Relaxed surfaces of Y7Zn2H10 (I4/mmm)

Miller indices refer to the conventional cell with roughly a = 3.7 Å, c = 39.9 Å. A slab's termination, or an adsorbate's site, needn't be the most stable one. Unless it was free, the lattice is the bulk crystal's, which may come from another functional.

A (109) slab (40 H, 28 Y and 8 Zn atoms), relaxed in r2SCAN:
76
Lattice="3.6651 0 0 -1.8325 25.8217 0 0 0 25.9167" pbc="T T F"
H 1.833 2.754 7.586
H 0 5.987 7.718
H 1.833 9.214 7.948
H 1.833 20.497 7.938
H 0 12.38 8.162
Y 1.833 0.586 8.429
Y 0 3.786 8.537
Y 1.833 7.002 8.709
Y 1.833 18.382 8.768
Y 0 21.539 8.855
Zn 1.833 24.033 8.884
Y 0 10.242 8.96
H 0 1.632 9.06
Y 1.833 13.419 9.129
Zn 0 15.948 9.11
H 1.833 4.841 9.208
H 0 8.053 9.384
H 0 19.391 9.401
H 1.833 11.253 9.64
H 1.833 0.542 10.588
H 0 3.693 10.702
H 1.833 6.885 10.862
H 1.833 18.283 10.914
H 0 10.09 11.107
Y 0 24.226 11.243
Zn 1.833 21.734 11.33
Y 0 1.537 11.357
Y 1.833 4.727 11.486
Y 1.833 16.115 11.468
Zn 0 13.59 11.576
Y 0 7.909 11.657
Y 0 19.232 11.699
Y 1.833 11.085 11.922
H 1.833 25.232 12.056
H 1.833 2.576 12.19
H 0 5.734 12.325
H 0 17.098 12.282
H 1.833 8.919 12.476
H 0 24.067 13.441
H 0 1.43 13.592
H 1.833 15.888 13.635
H 1.833 4.589 13.726
H 0 7.755 13.86
Y 0 21.902 13.995
Y 1.833 13.754 14.217
Zn 1.833 19.396 14.34
Y 1.833 25.077 14.259
Y 1.833 2.438 14.431
Y 0 16.872 14.449
Y 0 5.628 14.56
Zn 0 11.252 14.586
Y 1.833 8.761 14.674
H 1.833 22.897 14.809
H 0 14.704 15.003
H 1.833 0.279 15.055
H 0 3.472 15.214
H 1.833 6.622 15.329
H 0 21.733 16.277
H 1.833 13.595 16.516
H 1.833 24.934 16.533
H 1.833 2.324 16.708
Zn 1.833 17.038 16.807
Y 0 19.568 16.788
H 0 5.532 16.857
Zn 0 8.954 17.033
Y 1.833 22.744 16.956
Y 1.833 11.447 17.062
Y 0 14.604 17.149
Y 1.833 0.163 17.207
Y 0 3.379 17.38
Y 1.833 6.579 17.488
H 1.833 20.607 17.755
H 0 12.49 17.979
H 0 23.772 17.968
H 0 1.178 18.198
H 1.833 4.411 18.331

A (107) slab (40 H, 28 Y and 8 Zn atoms), relaxed in r2SCAN with the first 28 atoms held:
76
Lattice="3.6651 0 0 -1.8325 23.6495 0 0 0 27.8126" pbc="T T F"
Y 1.833 19.673 11.695
Y 0 16.479 11.814
Y 1.833 13.349 11.974
H 0 0.291 12.269
H 0 20.761 12.397
H 0 7.352 12.465
H 1.833 17.592 12.533
Zn 0 10.874 12.558
H 0 14.413 12.661
Y 1.833 8.401 13.142
Y 0 5.309 13.327
H 0 22.946 13.808
Zn 1.833 2.835 13.911
H 1.833 19.767 13.937
H 1.833 6.358 14.004
H 0 16.598 14.072
H 1.833 13.419 14.201
Y 0 0.361 14.495
Y 0 20.88 14.656
Y 1.833 17.685 14.774
Y 0 14.491 14.893
Y 1.833 11.361 15.053
H 1.833 21.952 15.348
H 0 5.364 15.544
H 0 18.773 15.476
Zn 0 8.886 15.637
H 1.833 15.604 15.612
H 0 12.425 15.74
H 1.833 3.237 7.581
H 0 0.072 7.686
H 0 20.555 7.812
Zn 1.833 6.826 7.98
H 1.833 17.36 7.958
Y 0 4.326 8.448
Y 1.833 1.189 8.58
Y 1.833 21.644 8.708
Y 0 18.46 8.825
Y 1.833 15.288 8.978
H 0 2.242 9.154
H 0 9.423 9.334
H 0 22.739 9.287
H 1.833 19.557 9.419
H 0 16.368 9.532
Zn 0 12.943 9.645
Y 1.833 10.397 10.017
Y 0 7.375 10.224
H 1.833 1.275 10.73
Zn 1.833 4.808 10.803
H 1.833 8.395 10.912
H 1.833 21.757 10.86
H 0 18.575 10.992
H 1.833 15.417 11.134
Y 0 2.349 11.421
Y 0 22.857 11.571
Y 1.833 6.419 16.176
Y 0 3.331 16.392
H 0 20.962 16.946
H 1.833 17.777 17.048
Zn 1.833 0.828 17.07
H 1.833 4.385 17.055
H 0 14.602 17.18
H 1.833 11.434 17.326
Y 1.833 22.034 17.514
Y 0 18.863 17.639
Y 1.833 15.695 17.76
Y 0 12.503 17.892
Y 1.833 9.363 18.097
Zn 0 6.874 18.513
H 1.833 19.953 18.508
H 0 3.5 18.665
H 0 16.78 18.657
H 1.833 13.622 18.785
H 0 10.486 18.934
Y 1.833 4.553 19.202
Y 0 1.48 19.365
H 1.833 2.494 20.252

A (105) slab (40 H, 28 Y and 8 Zn atoms), relaxed in r2SCAN:
76
Lattice="3.6651 0 0 -1.8325 21.8792 0 0 0 29.4698" pbc="T T F"
Zn 1.833 2.502 7.895
H 0 20.783 7.995
H 1.833 17.681 8.544
Y 0 0.1 8.708
H 0 5.246 8.859
H 0 14.58 9.094
Y 0 18.903 9.281
Y 1.833 6.235 9.512
H 1.833 11.464 9.676
H 1.833 20.016 9.702
Y 1.833 15.772 9.843
Y 0 3.327 10.039
H 0 16.929 10.268
Y 0 12.657 10.386
H 1.833 4.415 10.609
H 1.833 13.807 10.823
Y 1.833 9.543 10.946
Zn 1.833 0.871 10.975
H 0 10.681 11.364
H 0 19.27 11.402
Zn 0 7.208 11.736
Y 1.833 20.424 11.938
H 1.833 16.169 11.963
H 0 3.633 12.245
H 0 13.039 12.524
Y 0 17.342 12.52
Y 1.833 4.807 12.796
H 1.833 9.914 13.085
Y 1.833 14.215 13.052
H 1.833 18.504 13.087
Y 0 1.743 13.396
Y 0 11.072 13.616
H 0 15.379 13.656
H 1.833 2.882 13.883
Y 1.833 7.993 14.202
H 1.833 12.279 14.206
Zn 0 21.251 14.313
H 0 17.727 14.713
H 0 9.148 14.757
Zn 0 5.624 15.157
H 1.833 14.595 15.264
Y 1.833 18.882 15.268
H 0 2.114 15.587
H 0 11.496 15.813
Y 0 15.802 15.854
Y 1.833 3.252 16.074
H 1.833 8.37 16.383
Y 1.833 12.659 16.418
H 1.833 16.961 16.385
Y 0 0.188 16.674
Y 0 9.533 16.949
H 0 13.836 16.945
H 1.833 1.362 17.224
Y 1.833 6.451 17.532
H 1.833 10.706 17.507
Zn 0 19.666 17.734
H 0 7.605 18.068
H 0 16.194 18.105
Zn 0 4.125 18.494
Y 1.833 17.331 18.524
H 1.833 13.068 18.647
H 0 0.58 18.861
Y 0 14.218 19.084
H 0 9.946 19.202
Y 1.833 1.668 19.431
Y 1.833 11.102 19.627
H 1.833 6.858 19.768
H 1.833 15.41 19.794
Y 1.833 20.64 19.958
Y 0 7.971 20.189
H 0 12.294 20.376
H 0 21.628 20.61
Y 1.833 4.895 20.762
H 1.833 9.193 20.926
H 0 6.091 21.475
Zn 0 2.493 21.574

A (001) slab (10 H, 7 Y and 2 Zn atoms), relaxed in r2SCAN with the first 11 atoms held:
19
Lattice="3.6651 0 0 0 3.6651 0 0 0 33.4068" pbc="T T F"
Zn 0 0 11.908
Y 1.833 1.833 13.671
H 1.833 0 14.937
H 0 1.833 14.937
Y 0 0 16.213
H 1.833 0 17.538
H 0 1.833 17.538
Y 1.833 1.833 18.833
H 1.833 0 20.127
H 0 1.833 20.127
Y 0 0 21.452
Y 0 0 7.737
H 1.833 0 8.9
H 0 1.833 8.9
Y 1.833 1.833 10.172
H 1.833 0 22.757
H 0 1.833 22.757
Y 1.833 1.833 24.035
Zn 0 0 25.609
